Relaxed structures: ScOF

In ScOF, every O atom was replaced by S or Se. Each began in the structure of ScOF, and the atoms and the lattice relaxed within its symmetry.

ScOF (Pmmn), unstable to distortion according to a learned potential, relaxed in HSE06+D3 (VASP):
{"group": "Pmmn", "origin": 2, "cell": {"a": 3.305, "b": 3.919, "c": 5.54}, "sites": [["F", "2b", 0.25, 0.75, 0.4097], ["O", "2b", 0.25, 0.75, 0.9336], ["Sc", "2a", 0.25, 0.25, 0.8194]]}

ScSF (Pmmn), unstable to distortion according to a learned potential, relaxed in HSE06+D3 (VASP):
{"group": "Pmmn", "origin": 2, "cell": {"a": 3.462, "b": 5.068, "c": 6.442}, "sites": [["F", "2b", 0.25, 0.75, 0.3385], ["S", "2b", 0.25, 0.75, 0.8681], ["Sc", "2a", 0.25, 0.25, 0.8322]]}

ScSF (Pmmn), unstable to distortion according to a learned potential, relaxed in rev-vdW-DF2 (VASP):
{"group": "Pmmn", "origin": 2, "cell": {"a": 3.463, "b": 5.067, "c": 6.35}, "sites": [["F", "2b", 0.25, 0.75, 0.3449], ["S", "2b", 0.25, 0.75, 0.8641], ["Sc", "2a", 0.25, 0.25, 0.8304]]}

ScSF (Pmmn), unstable to distortion according to a learned potential, relaxed in r2SCAN+D3(BJ) (VASP):
{"group": "Pmmn", "origin": 2, "cell": {"a": 3.468, "b": 5.064, "c": 6.309}, "sites": [["F", "2b", 0.25, 0.75, 0.3447], ["S", "2b", 0.25, 0.75, 0.8632], ["Sc", "2a", 0.25, 0.25, 0.8297]]}

ScSeF (Pmmn), unstable to distortion according to a learned potential, relaxed in rev-vdW-DF2 (VASP):
{"group": "Pmmn", "origin": 2, "cell": {"a": 3.542, "b": 5.331, "c": 6.515}, "sites": [["F", "2b", 0.25, 0.75, 0.3282], ["Sc", "2a", 0.25, 0.25, 0.8337], ["Se", "2b", 0.25, 0.75, 0.8466]]}

ScSeF (Pmmn), unstable to distortion according to a learned potential, relaxed in r2SCAN+D3(BJ) (VASP):
{"group": "Pmmn", "origin": 2, "cell": {"a": 3.546, "b": 5.319, "c": 6.471}, "sites": [["F", "2b", 0.25, 0.75, 0.328], ["Sc", "2a", 0.25, 0.25, 0.833], ["Se", "2b", 0.25, 0.75, 0.8464]]}
